Relaxed structures from a DFT study of these cases:
- an O vacancy with added N near the interface of amorphous HfO2 on amorphous InGaZn4O7
- an O vacancy near the interface of amorphous HfO2 on amorphous InGaZn4O7

They can include metastable forms and reference structures, such as a clean host or a free molecule. Learned potentials proposed many of the starting structures, and made any amorphous part.

A periodic cell (Ga11Hf40In11NO156Zn44, charge +2, net moment 1 μB), relaxed in r2SCAN:
263
Lattice="11 0 0 0 11 0 0 0 26.5684" pbc="T T T"
O 4.383 8.582 0.131
O 10.91 7.107 0.553
O 2.925 6.466 0.662
In 1.488 2.509 0.835
O 6.753 8.97 0.934
O 9.71 9.499 0.865
Zn 7.316 7.112 1.116
Zn 0.163 10.779 1.055
O 6.159 5.547 1.304
Zn 5.887 1.784 1.439
O 1.288 4.464 1.483
Zn 2.851 8.361 1.452
O 1.849 9.953 1.529
O 5.151 10.971 1.524
In 7.982 10.513 1.58
O 10.865 1.574 2.007
Zn 4.415 6.017 1.969
Zn 3.317 0.049 2.179
Zn 10.16 7.939 2.181
O 7.801 1.446 2.289
O 2.632 1.858 2.469
Zn 5.521 9.157 2.534
O 5.406 3.237 2.589
O 8.903 4.133 2.65
Ga 9.302 2.367 2.746
Zn 6.928 4.367 2.681
O 8.416 7.256 2.777
O 4.229 7.802 2.876
Zn 1.472 5.178 3.223
O 3.451 5.418 3.609
O 0.117 6.524 3.644
O 7.046 9.969 3.589
Zn 0.982 1.839 3.702
In 3.736 3.214 3.735
O 10.236 9.187 3.921
O 4.014 10.575 4.029
In 9.058 5.704 4.105
Zn 5.807 0.256 4.401
O 1.721 3.518 4.441
Zn 8.19 8.657 4.404
O 9.947 1.891 4.496
O 7.106 4.88 4.611
Ga 3.61 7.051 4.597
O 2.19 8.371 4.588
Zn 10.102 10.958 4.707
Ga 0.402 7.975 4.759
O 5.036 2.065 5.041
O 1.276 0.308 5.082
Ga 2.742 10.046 5.175
Zn 6.371 3.37 5.459
O 8.28 7.203 5.661
O 5.044 7.384 5.715
Zn 1.051 4.685 5.904
O 10.056 4.965 5.858
Zn 9.555 3.071 6.087
Zn 6.539 6.152 6.061
O 8.892 10.462 6.143
O 2.374 6.106 6.227
O 6.015 10.864 6.423
Ga 1.188 1.357 6.626
O 0.096 7.953 6.573
Zn 5.38 8.999 6.705
Zn 4.677 1.321 6.777
O 7.764 2.446 6.767
O 0.445 2.988 6.919
O 5.37 4.514 6.868
O 3.294 9.518 6.906
Ga 7.683 0.538 6.992
In 9.481 6.573 7.308
Zn 10.177 9.573 7.328
O 2.857 1.158 7.406
Zn 3.729 5.331 7.401
Zn 1.99 7.686 7.513
O 0.162 0.259 7.709
O 7.656 5.531 7.961
O 6.347 8.373 8.346
In 6.601 3.67 8.407
O 5.224 2.044 8.53
Ga 2.631 10.482 8.473
Zn 0.62 3.897 8.691
O 10.729 5.619 8.737
O 9.37 8.407 8.722
O 7.682 0.317 8.827
O 2.591 4.182 8.828
O 3.506 6.928 8.77
O 1.5 9.064 8.886
Zn 3.299 2.402 9.146
Ga 0.191 0.942 9.422
Zn 4.597 8.404 9.371
Zn 5.713 0.558 9.637
In 6.768 6.51 9.559
O 4.153 10.283 9.679
O 2.008 0.825 9.811
O 10.641 2.616 9.785
In 7.705 9.392 9.809
O 5.359 4.971 10.008
In 10.904 8.895 10.237
In 3.272 5.547 10.347
O 7.333 3.151 10.438
O 10.16 10.846 10.415
Ga 10.318 5.91 10.478
Zn 8.146 1.368 10.564
O 6.04 8.105 10.812
O 8.446 6.136 10.862
O 3.986 2.232 11.048
O 0.523 7.149 11.137
O 6.768 10.977 11.18
Zn 5.544 3.443 11.339
In 3.229 0.18 11.491
O 8.928 8.872 11.477
Zn 8.431 4.283 11.629
Zn 10.752 2.602 11.741
O 10.436 4.543 11.722
O 2.26 4.715 12.029
O 3.771 6.881 12.006
O 1.772 9.812 12.072
O 9.098 1.574 12.332
Zn 2.621 2.851 12.283
Zn 2.096 7.936 12.256
Zn 9.448 10.606 12.256
Ga 5.319 7.8 12.448
Zn 8.431 7.368 12.548
O 1.066 1.759 12.862
Zn 0.539 5.458 13.118
Zn 6.323 10.943 13.086
O 5.139 4.079 13.159
O 4.358 0.496 13.257
O 6.667 6.982 13.401
Zn 3.532 5.306 13.457
O 8.27 4.124 13.556
O 1.46 7.071 13.839
Zn 1.109 10.654 13.776
O 6.681 1.749 13.89
O 9.61 6.622 13.908
O 10.253 9.898 13.857
Ga 8.419 2.318 13.965
Zn 6.56 5.049 13.967
N 4.619 8.797 13.968
O 7.282 9.638 14.204
O 3.001 2.841 14.26
Zn 10.819 8.075 14.353
O 10.953 4.183 14.617
Hf 4.91 2.344 14.655
O 4.401 7.699 14.76
Hf 1.133 2.56 14.916
Zn 3.904 10.423 14.908
O 2.181 9.49 15.099
O 9.499 1.501 15.228
O 3.013 5.502 15.276
Hf 9.329 5.195 15.366
Hf 8.833 10.337 15.362
O 1.133 0.712 15.512
Hf 6.647 7.839 15.498
O 7.333 5.856 15.583
Hf 2.413 7.433 15.79
O 5.137 3.811 16.017
O 4.698 0.858 16.054
O 8.205 3.672 16.183
O 0.507 7.559 16.206
O 8.455 8.354 16.151
O 7.55 0.49 16.453
O 10.354 9.836 16.552
O 1.786 3.225 16.733
O 5.718 9.244 16.739
Hf 3.344 4.552 17.024
O 5.65 6.721 17.02
Hf 1.342 10.302 17.005
O 9.659 5.957 17.205
Hf 8.715 2.046 17.311
Hf 6.628 4.782 17.386
O 2.846 8.904 17.372
Hf 10.057 7.965 17.546
Hf 5.869 0.174 17.609
O 3.03 6.444 17.645
O 1.989 0.771 18.126
Hf 4.566 8.038 18.084
O 10.234 0.953 18.22
O 10.184 3.481 18.157
O 7.26 2.994 18.372
Hf 0.886 2.349 18.528
O 4.841 4.39 18.455
O 0.271 9.342 18.706
O 7.623 5.862 18.848
O 7.582 0.472 18.888
O 8.65 8.706 18.895
O 4.922 9.931 18.946
O 2.265 3.96 19.123
O 5.1 1.554 19.154
Hf 9.498 5.12 19.251
O 0.216 6.734 19.275
Hf 9.36 10.608 19.591
O 5.547 7.446 19.802
Hf 4.172 3.298 20.052
Hf 7.198 2.049 20.342
Hf 1.649 5.604 20.289
Hf 7.599 7.677 20.284
Hf 1.098 8.803 20.428
Hf 4.358 0.018 20.505
O 0.613 2.038 20.518
O 8.6 3.678 20.479
O 2.405 10.329 20.547
O 2.677 7.466 20.593
O 8.988 1.157 20.825
O 10.877 4.659 20.821
O 8.954 6.446 20.976
O 3.311 1.716 21.105
O 5.848 3.455 21.098
O 10.875 10.37 21.068
O 3.463 4.919 21.241
O 8.33 9.537 21.263
O 6.152 0.534 21.382
Hf 9.999 2.757 21.621
Hf 4.638 7.389 21.66
Hf 1.578 0.758 21.844
O 4.672 9.468 21.842
O 10.965 7.963 22.046
O 6.663 8.005 22.143
O 1.341 5.88 22.387
O 5.704 5.889 22.594
Hf 10.087 5.943 22.597
O 7.776 2.508 22.669
Hf 6.543 10.055 22.699
Hf 9.86 9.841 22.839
O 1.639 3.168 22.911
O 10.82 1.145 22.956
Hf 6.498 4.074 22.99
O 1.626 9.687 22.979
Hf 2.877 4.578 23.195
O 10.228 3.956 23.265
O 3.537 7.307 23.363
O 8.193 5.467 23.463
Hf 1.513 7.685 23.489
O 4.588 3.459 23.635
O 8.255 10.844 23.564
O 8.864 8.168 23.716
O 2.406 0.951 23.751
Hf 7.053 7.09 24.086
O 5.7 0.584 24.205
Hf 0.481 2.447 24.52
O 10.921 6.701 24.509
O 6.042 8.899 24.492
Hf 7.718 1.478 24.652
O 10.756 9.653 24.719
Hf 4.06 1.848 24.862
O 2.411 5.673 24.861
O 7.155 3.554 24.989
Zn 9.093 4.095 24.975
Hf 1.832 10.414 24.976
O 9.508 2.054 25.126
O 5.563 6.082 25.221
O 2.116 8.403 25.3
O 2.37 2.92 25.53
Hf 3.878 7.135 25.476
Hf 9.818 8.099 25.657
O 3.642 0.002 25.776
O 10.949 4.081 25.779
O 8.132 7.045 25.898
O 0.819 0.868 26.034
Hf 5.537 10.157 26.084
O 7.255 0.368 26.308
Zn 5.882 4.384 26.28
O 5.078 2.587 26.391
Hf 1.06 5.634 26.429

A periodic cell (Ga11Hf40In11NO156Zn44, charge +3), relaxed in r2SCAN:
263
Lattice="11 0 0 0 11 0 0 0 26.5684" pbc="T T T"
O 4.369 8.61 0.154
O 10.914 7.133 0.568
O 2.91 6.498 0.664
In 1.543 2.512 0.795
O 6.755 8.99 0.938
O 9.711 9.529 0.874
Zn 0.184 10.795 1.047
Zn 7.307 7.126 1.124
O 6.152 5.561 1.315
Zn 5.921 1.8 1.377
O 1.327 4.455 1.454
Zn 2.831 8.377 1.468
In 7.985 10.528 1.588
O 5.171 10.99 1.568
O 1.827 9.959 1.654
Zn 4.407 6.045 1.948
O 10.878 1.602 1.977
Zn 3.338 0.053 2.166
Zn 10.148 7.962 2.173
O 7.798 1.436 2.361
O 2.652 1.861 2.45
Zn 5.527 9.156 2.546
O 5.458 3.203 2.607
O 8.911 4.141 2.641
Ga 9.315 2.376 2.729
Zn 6.942 4.379 2.663
O 8.411 7.271 2.791
O 4.24 7.8 2.89
Zn 1.468 5.165 3.196
O 3.454 5.41 3.586
O 0.111 6.5 3.621
O 7.048 9.971 3.613
Zn 0.982 1.863 3.659
In 3.748 3.228 3.694
O 10.232 9.181 3.92
In 9.064 5.708 4.095
O 4.078 10.536 4.054
Zn 5.854 0.395 4.259
O 1.734 3.515 4.43
Zn 8.201 8.65 4.406
O 9.964 1.897 4.48
O 2.177 8.348 4.525
O 7.108 4.918 4.595
Ga 3.599 7.025 4.587
Ga 0.395 7.951 4.724
Zn 10.116 10.964 4.678
O 1.267 0.337 5.046
O 5.042 2.089 5.024
Ga 2.675 10.052 5.062
Zn 6.373 3.402 5.416
O 8.281 7.215 5.698
O 5.048 7.413 5.712
O 10.077 4.975 5.841
Zn 1.065 4.682 5.884
Zn 9.577 3.084 6.055
Zn 6.56 6.17 6.073
O 2.427 6.082 6.208
Zn 5.242 9.197 6.212
O 8.983 10.466 6.175
O 6.054 10.899 6.373
O 0.134 7.913 6.541
Ga 1.218 1.391 6.596
O 7.787 2.441 6.714
Zn 4.705 1.349 6.762
O 3.262 9.535 6.785
Ga 7.734 0.54 6.946
O 0.445 2.996 6.921
O 5.422 4.547 6.871
In 9.519 6.557 7.312
Zn 10.297 9.556 7.321
O 2.883 1.213 7.38
Zn 3.741 5.262 7.428
Zn 2.006 7.641 7.466
O 0.332 0.208 7.73
O 7.734 5.463 7.987
In 6.689 3.617 8.35
Ga 2.613 10.513 8.362
O 5.274 2.059 8.511
Zn 0.657 3.875 8.712
O 6.542 8.219 8.699
O 9.562 8.389 8.742
O 7.73 0.34 8.783
O 10.734 5.58 8.754
O 3.561 6.874 8.755
O 1.615 9.01 8.841
O 2.639 4.142 8.854
Zn 4.614 8.447 8.95
Zn 3.35 2.349 9.191
O 4.233 10.297 9.362
Ga 0.254 0.899 9.456
Zn 5.777 0.514 9.565
In 6.82 6.385 9.611
In 7.977 9.449 9.735
O 2.069 0.746 9.845
O 10.705 2.571 9.803
O 5.356 4.984 10.117
In 0.12 8.911 10.287
O 7.361 3.173 10.417
In 3.279 5.535 10.386
O 10.154 10.778 10.376
Ga 10.293 5.911 10.481
Zn 8.145 1.396 10.586
O 8.428 6.15 10.936
O 5.594 8.669 10.979
O 4.084 2.043 11.069
O 0.552 7.083 11.134
O 6.828 10.988 11.155
Zn 5.566 3.366 11.343
In 3.386 10.899 11.423
O 8.875 8.858 11.527
Zn 8.421 4.276 11.667
O 10.416 4.527 11.715
Zn 10.764 2.596 11.761
N 4.82 9.084 11.841
O 1.67 9.718 11.938
O 2.26 4.531 11.976
Zn 2.634 2.623 12.21
O 3.653 6.769 12.17
O 9.117 1.553 12.332
Zn 1.995 7.873 12.344
Zn 9.449 10.579 12.266
Zn 8.326 7.409 12.63
O 1.039 1.687 12.888
Zn 0.526 5.405 13.109
Zn 6.326 10.877 13.07
O 5.184 3.963 13.167
Ga 4.893 7.673 13.161
O 4.354 0.267 13.354
O 6.541 6.967 13.428
Zn 3.471 4.964 13.476
O 8.242 4.089 13.572
Zn 1.075 10.698 13.702
O 6.676 1.669 13.885
O 9.563 6.63 13.916
O 1.382 6.995 13.914
O 10.221 9.897 13.9
Ga 8.406 2.28 13.96
Zn 6.525 5.003 14.021
O 3.028 2.797 14.21
O 7.188 9.59 14.283
Zn 10.776 8.065 14.438
O 10.957 4.155 14.601
Hf 4.919 2.238 14.706
Hf 1.156 2.549 14.931
O 4.485 8.197 14.858
O 2.136 9.523 14.925
Zn 3.955 10.23 15.032
O 9.472 1.502 15.244
O 3.187 5.581 15.239
Hf 9.321 5.177 15.35
Hf 8.805 10.328 15.413
O 1.084 0.725 15.538
O 7.325 5.855 15.596
Hf 6.652 7.845 15.597
Hf 2.525 7.499 15.707
O 5.138 3.741 16.021
O 4.718 0.758 16.093
O 8.515 8.335 16.148
O 8.193 3.688 16.204
O 0.635 7.831 16.275
O 7.54 0.506 16.496
O 1.856 3.255 16.709
O 10.272 9.941 16.693
Hf 3.373 4.616 17.026
O 5.598 6.683 17.035
O 5.911 9.202 16.971
Hf 1.33 10.258 16.951
O 9.754 5.984 17.119
O 3.013 9.015 17.186
Hf 8.713 2.056 17.312
Hf 6.637 4.773 17.392
O 3.002 6.52 17.608
Hf 10.114 7.96 17.585
Hf 5.878 0.164 17.697
O 1.931 0.74 18.104
O 10.222 3.515 18.107
Hf 4.571 8.041 18.125
O 10.198 1.018 18.305
O 7.252 2.98 18.379
Hf 0.895 2.35 18.522
O 4.836 4.42 18.457
O 0.415 9.285 18.725
O 7.681 5.873 18.777
O 8.732 8.709 18.947
O 7.561 0.45 18.952
O 4.831 9.956 19.006
O 2.262 3.998 19.123
O 5.117 1.577 19.205
Hf 9.536 5.122 19.216
O 0.162 6.649 19.235
Hf 9.355 10.639 19.613
O 5.571 7.45 19.832
Hf 4.17 3.338 20.067
Hf 1.627 5.611 20.309
Hf 7.619 7.707 20.311
Hf 7.192 2.066 20.364
O 0.587 2.074 20.51
O 8.616 3.671 20.454
Hf 1.141 8.883 20.51
Hf 4.364 0.067 20.567
O 2.672 7.473 20.595
O 2.412 10.408 20.617
O 8.964 1.159 20.885
O 10.858 4.678 20.856
O 8.914 6.427 20.992
O 3.301 1.786 21.098
O 5.858 3.5 21.104
O 10.854 10.403 21.077
O 3.424 4.895 21.293
O 8.309 9.556 21.297
O 6.153 0.572 21.446
Hf 9.976 2.775 21.63
Hf 4.643 7.415 21.692
Hf 1.57 0.854 21.863
O 4.691 9.486 21.871
O 10.952 7.939 22.048
O 6.67 8.01 22.172
O 1.331 5.859 22.419
O 5.688 5.916 22.634
Hf 10.068 5.951 22.595
O 7.772 2.55 22.694
Hf 6.57 10.055 22.71
O 1.569 3.078 22.874
Hf 9.877 9.878 22.869
O 10.81 1.127 23.012
Hf 6.467 4.1 23.005
O 1.544 9.666 22.962
Hf 2.802 4.505 23.227
O 10.201 3.959 23.292
O 3.534 7.381 23.384
O 8.184 5.487 23.497
Hf 1.498 7.666 23.506
O 4.561 3.463 23.63
O 8.258 10.871 23.601
O 2.542 0.879 23.691
O 8.855 8.207 23.747
Hf 7.05 7.112 24.116
O 5.692 0.61 24.253
Hf 0.386 2.49 24.549
O 10.906 6.716 24.531
O 6.047 8.929 24.519
Hf 7.696 1.507 24.66
O 10.746 9.693 24.757
Hf 4.063 1.84 24.856
O 2.397 5.707 24.851
Hf 1.829 10.431 24.932
O 7.108 3.571 25.008
Zn 9.038 4.16 25
O 9.465 2.09 25.197
O 5.553 6.12 25.252
O 2.101 8.44 25.309
O 2.324 2.963 25.43
Hf 3.868 7.17 25.479
Hf 9.813 8.123 25.668
O 3.615 0.029 25.836
O 10.898 4.132 25.795
O 8.137 7.05 25.922
O 0.837 0.892 26.018
Hf 5.522 10.179 26.105
Zn 5.838 4.41 26.288
O 7.21 0.447 26.363
O 4.994 2.64 26.421
Hf 1.046 5.659 26.425

A periodic cell (Ga11Hf40In11NO156Zn44, charge +4, net moment 1 μB), relaxed in r2SCAN:
263
Lattice="11 0 0 0 11 0 0 0 26.5684" pbc="T T T"
O 4.386 8.611 0.163
O 10.924 7.114 0.555
O 2.938 6.494 0.693
In 1.461 2.507 0.853
O 9.72 9.499 0.859
O 6.752 8.987 0.954
Zn 0.175 10.774 1.045
Zn 7.33 7.137 1.13
O 6.172 5.577 1.326
Zn 5.949 1.789 1.44
O 5.166 0.009 1.517
O 1.303 4.467 1.506
Zn 2.862 8.373 1.498
O 1.86 9.964 1.54
In 8.007 10.509 1.593
O 10.861 1.562 2.006
Zn 4.424 6.031 1.993
Zn 3.33 0.066 2.166
Zn 10.185 7.944 2.179
O 7.803 1.445 2.306
O 2.633 1.861 2.476
O 5.399 3.251 2.543
Zn 5.526 9.171 2.549
O 8.907 4.134 2.641
Ga 9.31 2.371 2.746
Zn 6.936 4.372 2.678
O 8.438 7.266 2.78
O 4.253 7.802 2.915
Zn 1.496 5.176 3.245
O 3.478 5.411 3.635
O 0.135 6.522 3.638
O 7.069 9.974 3.598
Zn 0.991 1.839 3.704
In 3.745 3.207 3.73
O 10.26 9.186 3.914
O 4.045 10.563 4.011
In 9.079 5.704 4.09
Zn 5.832 0.271 4.38
Zn 8.213 8.647 4.387
O 9.965 1.891 4.489
O 1.74 3.506 4.463
O 7.115 4.889 4.596
Ga 3.634 7.041 4.629
O 2.215 8.361 4.605
Ga 0.424 7.972 4.747
Zn 10.139 10.957 4.687
O 5.064 2.055 5.021
O 1.301 0.313 5.086
Ga 2.764 10.049 5.156
Zn 6.381 3.377 5.438
O 8.29 7.212 5.666
O 10.076 4.967 5.842
O 5.066 7.384 5.771
Zn 1.062 4.669 5.913
Zn 9.572 3.078 6.065
Zn 6.562 6.139 6.058
O 2.397 6.082 6.237
O 8.971 10.485 6.162
O 6.054 10.851 6.424
Ga 1.218 1.377 6.621
O 0.124 7.936 6.563
O 7.779 2.458 6.725
Zn 5.397 9.032 6.654
Zn 4.704 1.322 6.771
Ga 7.727 0.558 6.949
O 0.429 2.978 6.941
O 5.383 4.498 6.866
O 3.336 9.549 6.892
In 9.508 6.565 7.287
Zn 10.25 9.569 7.32
O 2.885 1.202 7.411
Zn 3.723 5.259 7.417
Zn 1.976 7.634 7.501
O 0.327 0.191 7.752
O 7.673 5.517 7.921
In 6.649 3.64 8.366
Ga 2.593 10.518 8.427
O 5.254 2.049 8.519
O 6.36 8.336 8.552
Zn 0.604 3.883 8.723
O 9.469 8.405 8.727
O 7.736 0.373 8.778
O 10.688 5.595 8.753
O 3.502 6.858 8.773
O 2.588 4.141 8.851
O 1.606 9.002 8.899
Zn 3.326 2.367 9.171
Zn 4.443 8.431 9.194
Ga 0.212 0.924 9.457
In 6.753 6.47 9.509
Zn 5.747 0.566 9.63
O 4.173 10.297 9.581
In 7.891 9.485 9.732
O 10.618 2.583 9.802
O 2.022 0.797 9.856
O 5.347 5.011 10.061
In 0.033 8.919 10.274
O 7.342 3.202 10.405
In 3.254 5.506 10.379
O 10.123 10.798 10.376
Zn 8.199 1.45 10.522
Ga 10.218 5.943 10.469
O 8.34 6.188 10.882
O 5.832 8.508 10.99
O 6.866 0.06 11.136
O 4.051 2.11 11.061
O 0.463 7.116 11.155
Zn 5.559 3.403 11.329
In 3.296 0.007 11.48
O 8.833 8.87 11.505
Zn 8.354 4.331 11.673
O 10.352 4.566 11.706
Zn 10.728 2.64 11.767
N 5.285 9.101 11.941
O 2.215 4.577 11.989
O 1.665 9.759 11.964
O 3.629 6.839 12.059
Zn 2.594 2.679 12.196
Zn 9.391 10.602 12.245
O 9.103 1.579 12.317
Zn 1.974 7.902 12.295
Zn 8.284 7.42 12.617
O 1.021 1.727 12.879
Zn 6.299 10.841 13.02
O 5.166 3.983 13.146
Zn 0.485 5.453 13.084
Ga 4.853 7.595 13.132
O 4.309 0.308 13.332
Zn 3.443 4.941 13.486
O 6.511 6.932 13.457
O 8.217 4.103 13.583
Zn 1.032 10.725 13.715
O 6.651 1.651 13.865
Ga 8.375 2.286 13.929
O 9.534 6.652 13.909
O 1.385 7.03 13.883
O 10.192 9.912 13.863
Zn 6.497 4.978 14.078
O 3.015 2.844 14.204
O 7.175 9.58 14.273
Zn 10.768 8.087 14.395
O 10.946 4.193 14.595
Hf 4.905 2.23 14.68
O 4.444 8.222 14.789
Hf 1.149 2.593 14.925
O 2.101 9.555 14.959
Zn 3.933 10.24 14.991
O 9.428 1.509 15.226
O 3.199 5.613 15.225
Hf 9.318 5.207 15.364
Hf 8.773 10.338 15.376
O 1.057 0.769 15.529
O 7.328 5.87 15.626
Hf 6.618 7.847 15.578
Hf 2.491 7.513 15.702
O 5.161 3.753 15.983
O 4.698 0.758 16.072
O 8.208 3.712 16.22
O 0.597 7.78 16.244
O 8.475 8.35 16.154
O 7.521 0.502 16.489
O 10.272 9.937 16.614
O 1.852 3.289 16.709
O 5.85 9.195 16.932
Hf 1.315 10.295 16.936
Hf 3.39 4.624 17
O 5.552 6.669 17.017
O 9.752 5.993 17.161
O 2.96 8.995 17.21
Hf 8.717 2.052 17.279
Hf 6.639 4.768 17.396
Hf 10.074 7.995 17.537
O 2.969 6.496 17.618
Hf 5.862 0.151 17.673
O 1.943 0.766 18.088
O 10.221 3.518 18.118
Hf 4.536 8.024 18.125
O 10.197 1.013 18.282
O 7.243 2.95 18.36
O 4.835 4.38 18.445
Hf 0.899 2.362 18.524
O 0.331 9.354 18.681
O 7.671 5.86 18.802
O 7.553 0.412 18.942
O 8.713 8.696 18.941
O 4.84 9.931 18.993
O 5.1 1.554 19.194
O 2.269 3.96 19.15
Hf 9.541 5.122 19.229
O 0.217 6.751 19.301
Hf 9.363 10.627 19.59
O 5.582 7.432 19.813
Hf 4.165 3.302 20.054
Hf 7.197 2.034 20.321
Hf 1.665 5.617 20.282
Hf 7.623 7.674 20.297
O 8.61 3.659 20.442
Hf 1.103 8.803 20.408
Hf 4.353 0.025 20.549
O 0.612 2.051 20.523
O 2.713 7.495 20.531
O 2.4 10.336 20.553
O 10.889 4.667 20.82
O 8.968 1.141 20.866
O 8.926 6.407 21.019
O 3.295 1.733 21.116
O 5.86 3.448 21.101
O 10.874 10.369 21.07
O 3.514 4.988 21.215
O 8.32 9.53 21.292
O 6.155 0.542 21.421
Hf 9.985 2.756 21.617
Hf 4.65 7.388 21.652
Hf 1.566 0.753 21.823
O 4.675 9.459 21.875
O 10.967 7.971 22.046
O 6.666 7.993 22.154
O 1.358 5.916 22.374
O 5.728 5.884 22.623
Hf 10.122 5.943 22.596
O 7.827 2.532 22.716
Hf 6.562 10.039 22.693
Hf 9.864 9.804 22.828
O 10.854 1.19 22.971
O 1.745 3.267 23.006
Hf 6.499 4.061 22.969
O 1.635 9.706 22.983
Hf 2.971 4.698 23.195
O 10.284 3.962 23.253
O 3.527 7.243 23.351
Hf 1.51 7.71 23.495
O 4.618 3.474 23.644
O 8.211 5.402 23.564
O 8.274 10.815 23.596
O 2.433 0.971 23.734
O 8.879 8.123 23.703
Hf 7.057 7.087 24.093
O 5.719 0.602 24.226
Hf 0.544 2.493 24.509
O 10.947 6.7 24.515
O 6.048 8.894 24.506
Hf 7.737 1.442 24.656
O 10.773 9.625 24.707
Hf 4.043 1.841 24.8
Zn 9.109 4.089 24.932
O 2.445 5.67 24.912
O 7.111 3.507 25.034
Hf 1.836 10.433 24.97
O 9.507 2.132 25.13
O 5.563 6.103 25.24
O 2.154 8.431 25.29
Hf 3.879 7.166 25.502
O 2.441 2.874 25.613
Hf 9.827 8.088 25.66
O 3.654 0.029 25.773
O 10.992 4.082 25.783
O 8.128 7.062 25.911
O 0.802 0.874 26.009
Hf 5.547 10.166 26.092
O 7.278 0.368 26.326
Zn 5.908 4.464 26.297
O 5.206 2.633 26.361
Hf 1.083 5.638 26.456
